Relaxed surfaces of RuTiO4 (Cmmm)

Miller indices refer to the conventional cell with roughly a = 6.4 Å, b = 6.4 Å, c = 3.0 Å. A slab's termination, or an adsorbate's site, needn't be the most stable one. Unless it was free, the lattice is the bulk crystal's, which may come from another functional.

A (100) slab with O added as an adsorbate (25 O, 6 Ru and 6 Ti atoms), relaxed in RPBE with the first 22 atoms held:
37
Lattice="6.1225 0 0 0 6.5576 0 0 0 23.8482" pbc="T T F"
O 1.531 0 6.128
O 4.592 0 6.128
O 0 2.056 7.223
O 3.061 2.056 7.223
O 0 4.502 7.223
O 3.061 4.502 7.223
Ru 0 0 7.265
Ru 3.061 0 7.265
Ti 1.531 3.279 7.535
Ti 4.592 3.279 7.535
O 1.531 0 8.609
O 4.592 0 8.609
O 1.531 3.279 9.357
O 4.592 3.279 9.357
Ti 1.531 0 10.674
Ti 4.592 0 10.674
O 0 1.266 10.674
O 3.061 1.266 10.674
Ru 0 3.279 10.674
Ru 3.061 3.279 10.674
O 0 5.291 10.674
O 3.061 5.291 10.674
O 4.592 3.279 11.786
O 1.531 3.279 11.953
O 1.531 0 12.714
O 4.593 0 12.711
Ti 1.531 3.279 13.819
Ru 0.036 0 14.09
Ru 3.028 0 14.089
O 0.071 2.017 14.095
O 2.993 2.017 14.096
O 0.071 4.541 14.095
O 2.993 4.541 14.096
Ti 4.592 3.279 14.585
O 4.593 0 15.133
O 1.531 0 15.277
O 4.594 3.279 16.208

A (100) slab with O added as an adsorbate (25 O, 6 Ru and 6 Ti atoms, net moment 0.1 μB), relaxed in RPBE with the first 22 atoms held:
37
Lattice="6.1225 0 0 0 6.5576 0 0 0 23.8482" pbc="T T F"
O 1.531 0 6.128
O 4.592 0 6.128
O 0 2.056 7.223
O 3.061 2.056 7.223
O 0 4.502 7.223
O 3.061 4.502 7.223
Ru 0 0 7.265
Ru 3.061 0 7.265
Ti 1.531 3.279 7.535
Ti 4.592 3.279 7.535
O 1.531 0 8.609
O 4.592 0 8.609
O 1.531 3.279 9.357
O 4.592 3.279 9.357
Ti 1.531 0 10.674
Ti 4.592 0 10.674
O 0 1.266 10.674
O 3.061 1.266 10.674
Ru 0 3.279 10.674
Ru 3.061 3.279 10.674
O 0 5.291 10.674
O 3.061 5.291 10.674
O 1.53 3.279 11.979
O 4.592 3.279 11.993
O 1.531 0 12.717
O 4.589 6.556 12.739
Ti 1.531 3.279 13.807
Ti 4.594 3.278 13.819
Ru 0.012 0 14.069
Ru 3.055 0 14.071
O 0.013 2.056 14.122
O 3.052 2.055 14.123
O 0.015 4.5 14.123
O 3.05 4.501 14.125
O 4.597 6.556 15.136
O 1.535 0.01 15.392
O 1.537 0.059 16.694

A (100) slab with Cl added as an adsorbate (1 Cl, 24 O, 6 Ru and 6 Ti atoms), relaxed in RPBE with the first 22 atoms held:
37
Lattice="6.1225 0 0 0 6.5576 0 0 0 23.8482" pbc="T T F"
O 1.531 0 6.128
O 4.592 0 6.128
O 0 2.056 7.223
O 3.061 2.056 7.223
O 0 4.502 7.223
O 3.061 4.502 7.223
Ru 0 0 7.265
Ru 3.061 0 7.265
Ti 1.531 3.279 7.535
Ti 4.592 3.279 7.535
O 1.531 0 8.609
O 4.592 0 8.609
O 1.531 3.279 9.357
O 4.592 3.279 9.357
Ti 1.531 0 10.674
Ti 4.592 0 10.674
O 0 1.266 10.674
O 3.061 1.266 10.674
Ru 0 3.279 10.674
Ru 3.061 3.279 10.674
O 0 5.291 10.674
O 3.061 5.291 10.674
O 1.531 3.279 11.882
O 4.592 3.276 11.95
O 1.531 6.555 12.705
O 4.592 6.553 12.7
Ti 4.592 3.268 13.767
O 3.078 2.038 14.04
O 6.106 2.038 14.04
O 3.075 4.511 14.044
O 6.109 4.511 14.043
Ru 3.071 6.555 14.047
Ru 6.112 6.555 14.046
Ti 1.531 3.284 14.275
O 1.53 6.555 15.147
O 4.592 6.551 15.199
Cl 1.531 3.269 16.52

A (100) slab (24 O, 6 Ru and 6 Ti atoms), relaxed in RPBE with the first 22 atoms held:
36
Lattice="6.1225 0 0 0 6.5576 0 0 0 23.8482" pbc="T T F"
O 1.531 0 6.128
O 4.592 0 6.128
O 0 2.056 7.223
O 3.061 2.056 7.223
O 0 4.502 7.223
O 3.061 4.502 7.223
Ru 0 0 7.265
Ru 3.061 0 7.265
Ti 1.531 3.279 7.535
Ti 4.592 3.279 7.535
O 1.531 0 8.609
O 4.592 0 8.609
O 1.531 3.279 9.357
O 4.592 3.279 9.357
Ti 1.531 0 10.674
Ti 4.592 0 10.674
O 0 1.266 10.674
O 3.061 1.266 10.674
Ru 0 3.279 10.674
Ru 3.061 3.279 10.674
O 0 5.291 10.674
O 3.061 5.291 10.674
O 1.531 3.28 11.991
O 4.592 3.279 11.991
O 1.531 0.001 12.738
O 4.592 0.001 12.736
Ti 1.531 3.285 13.812
Ti 4.592 3.274 13.813
Ru 3.062 0.001 14.082
Ru 6.122 0.001 14.081
O 0 2.057 14.123
O 3.061 2.057 14.123
O 0 4.504 14.124
O 3.061 4.504 14.125
O 1.53 0.006 15.215
O 4.592 0.003 15.219
